Relaxed structures: Sc3S4

Biaxial strain was applied to Sc3S4 in the (100) plane. Positive strain is tensile. The atoms and the rest of the lattice relaxed, so that the only stress is the imposed one.

Sc3S4 (I4/mmm), relaxed in AM05 (VASP):
{"group": "I4/mmm", "cell": {"a": 5.133, "c": 10.146}, "sites": [["S", "4c", 0, 0.5, 0], ["S", "4e", 0, 0, 0.2518], ["Sc", "2a", 0, 0, 0], ["Sc", "4d", 0, 0.5, 0.25]]}

Sc3S4 (I4/mmm), relaxed in BEEF-vdW (VASP):
{"group": "I4/mmm", "cell": {"a": 5.208, "c": 10.295}, "sites": [["S", "4c", 0, 0.5, 0], ["S", "4e", 0, 0, 0.2498], ["Sc", "2a", 0, 0, 0], ["Sc", "4d", 0, 0.5, 0.25]]}

Sc3S4 (I4/mmm), relaxed in r2SCAN+D3(BJ) (our DFT code):
{"group": "I4/mmm", "cell": {"a": 5.155, "c": 10.201}, "sites": [["S", "4c", 0, 0.5, 0], ["S", "4e", 0, 0, 0.2505], ["Sc", "2a", 0, 0, 0], ["Sc", "4d", 0, 0.5, 0.25]]}

Sc3S4 (I4/mmm), relaxed in HSE06 (our DFT code):
{"group": "I4/mmm", "cell": {"a": 5.168, "c": 10.233}, "sites": [["S", "4c", 0, 0.5, 0], ["S", "4e", 0, 0, 0.2496], ["Sc", "2a", 0, 0, 0], ["Sc", "4d", 0, 0.5, 0.25]]}

Sc3S4 (I4/mmm), relaxed in vdW-DF2 (SIESTA):
{"group": "I4/mmm", "cell": {"a": 5.31, "c": 10.492}, "sites": [["S", "4c", 0, 0.5, 0], ["S", "4e", 0, 0, 0.2477], ["Sc", "2a", 0, 0, 0], ["Sc", "4d", 0, 0.5, 0.25]]}

Sc3S4 (I4/mmm), -1.6% biaxial strain in the (100) plane, relaxed in r2SCAN (our DFT code):
{"group": "Immm", "cell": {"a": 5.101, "b": 5.208, "c": 10.1}, "sites": [["S", "2b", 0, 0.5, 0.5], ["S", "2d", 0, 0.5, 0], ["S", "4i", 0, 0, 0.252], ["Sc", "2a", 0, 0, 0], ["Sc", "4j", 0, 0.5, 0.2494]]}

Sc3S4 (I4/mmm), -1.6% biaxial strain in the (100) plane, relaxed in PBEsol (our DFT code):
{"group": "Immm", "cell": {"a": 5.04, "b": 5.143, "c": 9.965}, "sites": [["S", "2b", 0, 0.5, 0.5], ["S", "2d", 0, 0.5, 0], ["S", "4i", 0, 0, 0.2549], ["Sc", "2a", 0, 0, 0], ["Sc", "4j", 0, 0.5, 0.2496]]}

Sc3S4 (I4/mmm), -1.6% biaxial strain in the (100) plane, relaxed in BEEF-vdW (VASP):
{"group": "Immm", "cell": {"a": 5.125, "b": 5.232, "c": 10.13}, "sites": [["S", "2b", 0, 0.5, 0.5], ["S", "2d", 0, 0.5, 0], ["S", "4i", 0, 0, 0.2525], ["Sc", "2a", 0, 0, 0], ["Sc", "4j", 0, 0.5, 0.2494]]}

Sc3S4 (I4/mmm), -1.6% biaxial strain in the (100) plane, relaxed in r2SCAN+D3(BJ) (our DFT code):
{"group": "Immm", "cell": {"a": 5.073, "b": 5.177, "c": 10.038}, "sites": [["S", "2b", 0, 0.5, 0.5], ["S", "2d", 0, 0.5, 0], ["S", "4i", 0, 0, 0.2532], ["Sc", "2a", 0, 0, 0], ["Sc", "4j", 0, 0.5, 0.2495]]}

Sc3S4 (I4/mmm), -1.6% biaxial strain in the (100) plane, relaxed in HSE06 (our DFT code):
{"group": "Immm", "cell": {"a": 5.085, "b": 5.192, "c": 10.07}, "sites": [["S", "2b", 0, 0.5, 0.5], ["S", "2d", 0, 0.5, 0], ["S", "4i", 0, 0, 0.2522], ["Sc", "2a", 0, 0, 0], ["Sc", "4j", 0, 0.5, 0.2494]]}

Sc3S4 (I4/mmm), -0.8% biaxial strain in the (100) plane, relaxed in r2SCAN (our DFT code):
{"group": "Immm", "cell": {"a": 5.143, "b": 5.196, "c": 10.182}, "sites": [["S", "2b", 0, 0.5, 0.5], ["S", "2d", 0, 0.5, 0], ["S", "4i", 0, 0, 0.2507], ["Sc", "2a", 0, 0, 0], ["Sc", "4j", 0, 0.5, 0.2497]]}

Sc3S4 (I4/mmm), -0.8% biaxial strain in the (100) plane, relaxed in PBEsol (our DFT code):
{"group": "Immm", "cell": {"a": 5.081, "b": 5.132, "c": 10.046}, "sites": [["S", "2b", 0, 0.5, 0.5], ["S", "2d", 0, 0.5, 0], ["S", "4i", 0, 0, 0.2535], ["Sc", "2a", 0, 0, 0], ["Sc", "4j", 0, 0.5, 0.2498]]}

Sc3S4 (I4/mmm), -0.8% biaxial strain in the (100) plane, relaxed in BEEF-vdW (VASP):
{"group": "Immm", "cell": {"a": 5.167, "b": 5.22, "c": 10.212}, "sites": [["S", "2b", 0, 0.5, 0.5], ["S", "2d", 0, 0.5, 0], ["S", "4i", 0, 0, 0.2512], ["Sc", "2a", 0, 0, 0], ["Sc", "4j", 0, 0.5, 0.2497]]}

Sc3S4 (I4/mmm), -0.8% biaxial strain in the (100) plane, relaxed in r2SCAN+D3(BJ) (our DFT code):
{"group": "Immm", "cell": {"a": 5.114, "b": 5.166, "c": 10.12}, "sites": [["S", "2b", 0, 0.5, 0.5], ["S", "2d", 0, 0.5, 0], ["S", "4i", 0, 0, 0.2518], ["Sc", "2a", 0, 0, 0], ["Sc", "4j", 0, 0.5, 0.2497]]}

Sc3S4 (I4/mmm), -0.8% biaxial strain in the (100) plane, relaxed in HSE06 (our DFT code):
{"group": "Immm", "cell": {"a": 5.127, "b": 5.18, "c": 10.151}, "sites": [["S", "2b", 0, 0.5, 0.5], ["S", "2d", 0, 0.5, 0], ["S", "4i", 0, 0, 0.2509], ["Sc", "2a", 0, 0, 0], ["Sc", "4j", 0, 0.5, 0.2497]]}

Sc3S4 (I4/mmm), +0.8% biaxial strain in the (100) plane, relaxed in r2SCAN (our DFT code):
{"group": "Immm", "cell": {"a": 5.171, "b": 5.226, "c": 10.346}, "sites": [["S", "2b", 0, 0.5, 0.5], ["S", "2d", 0, 0.5, 0], ["S", "4i", 0, 0, 0.248], ["Sc", "2a", 0, 0, 0], ["Sc", "4j", 0, 0.5, 0.2496]]}

Sc3S4 (I4/mmm), +0.8% biaxial strain in the (100) plane, relaxed in PBEsol (our DFT code):
{"group": "Immm", "cell": {"a": 5.112, "b": 5.163, "c": 10.208}, "sites": [["S", "2b", 0, 0.5, 0.5], ["S", "2d", 0, 0.5, 0], ["S", "4i", 0, 0, 0.2507], ["Sc", "2a", 0, 0, 0], ["Sc", "4j", 0, 0.5, 0.2497]]}

Sc3S4 (I4/mmm), +0.8% biaxial strain in the (100) plane, relaxed in BEEF-vdW (VASP):
{"group": "Immm", "cell": {"a": 5.196, "b": 5.25, "c": 10.377}, "sites": [["S", "2b", 0, 0.5, 0.5], ["S", "2d", 0, 0.5, 0], ["S", "4i", 0, 0, 0.2484], ["Sc", "2a", 0, 0, 0], ["Sc", "4j", 0, 0.5, 0.2496]]}

Sc3S4 (I4/mmm), +0.8% biaxial strain in the (100) plane, relaxed in r2SCAN+D3(BJ) (our DFT code):
{"group": "Immm", "cell": {"a": 5.144, "b": 5.197, "c": 10.283}, "sites": [["S", "2b", 0, 0.5, 0.5], ["S", "2d", 0, 0.5, 0], ["S", "4i", 0, 0, 0.2491], ["Sc", "2a", 0, 0, 0], ["Sc", "4j", 0, 0.5, 0.2496]]}

Sc3S4 (I4/mmm), +0.8% biaxial strain in the (100) plane, relaxed in HSE06 (our DFT code):
{"group": "Immm", "cell": {"a": 5.156, "b": 5.209, "c": 10.315}, "sites": [["S", "2b", 0, 0.5, 0.5], ["S", "2d", 0, 0.5, 0], ["S", "4i", 0, 0, 0.2483], ["Sc", "2a", 0, 0, 0], ["Sc", "4j", 0, 0.5, 0.2496]]}

Sc3S4 (I4/mmm), +1.6% biaxial strain in the (100) plane, relaxed in r2SCAN (our DFT code):
{"group": "Immm", "cell": {"a": 5.159, "b": 5.267, "c": 10.428}, "sites": [["S", "2b", 0, 0.5, 0.5], ["S", "2d", 0, 0.5, 0], ["S", "4i", 0, 0, 0.2466], ["Sc", "2a", 0, 0, 0], ["Sc", "4j", 0, 0.5, 0.2491]]}

Sc3S4 (I4/mmm), +1.6% biaxial strain in the (100) plane, relaxed in PBEsol (our DFT code):
{"group": "Immm", "cell": {"a": 5.101, "b": 5.204, "c": 10.289}, "sites": [["S", "2b", 0, 0.5, 0.5], ["S", "2d", 0, 0.5, 0], ["S", "4i", 0, 0, 0.2493], ["Sc", "2a", 0, 0, 0], ["Sc", "4j", 0, 0.5, 0.2493]]}

Sc3S4 (I4/mmm), +1.6% biaxial strain in the (100) plane, relaxed in AM05 (VASP):
{"group": "Immm", "cell": {"a": 5.112, "b": 5.215, "c": 10.308}, "sites": [["S", "2b", 0, 0.5, 0.5], ["S", "2d", 0, 0.5, 0], ["S", "4i", 0, 0, 0.249], ["Sc", "2a", 0, 0, 0], ["Sc", "4j", 0, 0.5, 0.2493]]}

Sc3S4 (I4/mmm), +1.6% biaxial strain in the (100) plane, relaxed in BEEF-vdW (VASP):
{"group": "Immm", "cell": {"a": 5.184, "b": 5.292, "c": 10.46}, "sites": [["S", "2b", 0, 0.5, 0.5], ["S", "2d", 0, 0.5, 0], ["S", "4i", 0, 0, 0.247], ["Sc", "2a", 0, 0, 0], ["Sc", "4j", 0, 0.5, 0.249]]}

Sc3S4 (I4/mmm), +1.6% biaxial strain in the (100) plane, relaxed in r2SCAN+D3(BJ) (our DFT code):
{"group": "Immm", "cell": {"a": 5.133, "b": 5.238, "c": 10.365}, "sites": [["S", "2b", 0, 0.5, 0.5], ["S", "2d", 0, 0.5, 0], ["S", "4i", 0, 0, 0.2478], ["Sc", "2a", 0, 0, 0], ["Sc", "4j", 0, 0.5, 0.2492]]}

Sc3S4 (I4/mmm), +1.6% biaxial strain in the (100) plane, relaxed in HSE06 (our DFT code):
{"group": "Immm", "cell": {"a": 5.145, "b": 5.251, "c": 10.397}, "sites": [["S", "2b", 0, 0.5, 0.5], ["S", "2d", 0, 0.5, 0], ["S", "4i", 0, 0, 0.247], ["Sc", "2a", 0, 0, 0], ["Sc", "4j", 0, 0.5, 0.2491]]}

Sc3S4 (I4/mmm), +1.6% biaxial strain in the (100) plane, relaxed in vdW-DF2 (SIESTA):
{"group": "Immm", "cell": {"a": 5.277, "b": 5.395, "c": 10.662}, "sites": [["S", "2b", 0, 0.5, 0.5], ["S", "2d", 0, 0.5, 0], ["S", "4i", 0, 0, 0.2451], ["Sc", "2a", 0, 0, 0], ["Sc", "4j", 0, 0.5, 0.2486]]}

Sc3S4 (I4/mmm), +1.6% biaxial strain in the (100) plane, other dimensions held, relaxed in r2SCAN (our DFT code):
{"group": "Immm", "cell": {"a": 5.184, "b": 5.267, "c": 10.428}, "sites": [["S", "2b", 0, 0.5, 0.5], ["S", "2d", 0, 0.5, 0], ["S", "4i", 0, 0, 0.2465], ["Sc", "2a", 0, 0, 0], ["Sc", "4j", 0, 0.5, 0.2493]]}

Sc3S4 (I4/mmm), +1.6% biaxial strain in the (100) plane, other dimensions held, relaxed in PBEsol (our DFT code):
{"group": "Immm", "cell": {"a": 5.122, "b": 5.204, "c": 10.289}, "sites": [["S", "2b", 0, 0.5, 0.5], ["S", "2d", 0, 0.5, 0], ["S", "4i", 0, 0, 0.2493], ["Sc", "2a", 0, 0, 0], ["Sc", "4j", 0, 0.5, 0.2495]]}

Sc3S4 (I4/mmm), +1.6% biaxial strain in the (100) plane, other dimensions held, relaxed in BEEF-vdW (VASP):
{"group": "Immm", "cell": {"a": 5.208, "b": 5.292, "c": 10.46}, "sites": [["S", "2b", 0, 0.5, 0.5], ["S", "2d", 0, 0.5, 0], ["S", "4i", 0, 0, 0.2469], ["Sc", "2a", 0, 0, 0], ["Sc", "4j", 0, 0.5, 0.2492]]}

Sc3S4 (I4/mmm), +1.6% biaxial strain in the (100) plane, other dimensions held, relaxed in r2SCAN+D3(BJ) (our DFT code):
{"group": "Immm", "cell": {"a": 5.155, "b": 5.238, "c": 10.365}, "sites": [["S", "2b", 0, 0.5, 0.5], ["S", "2d", 0, 0.5, 0], ["S", "4i", 0, 0, 0.2477], ["Sc", "2a", 0, 0, 0], ["Sc", "4j", 0, 0.5, 0.2493]]}

Sc3S4 (I4/mmm), +1.6% biaxial strain in the (100) plane, other dimensions held, relaxed in HSE06 (our DFT code):
{"group": "Immm", "cell": {"a": 5.168, "b": 5.251, "c": 10.397}, "sites": [["S", "2b", 0, 0.5, 0.5], ["S", "2d", 0, 0.5, 0], ["S", "4i", 0, 0, 0.2469], ["Sc", "2a", 0, 0, 0], ["Sc", "4j", 0, 0.5, 0.2493]]}
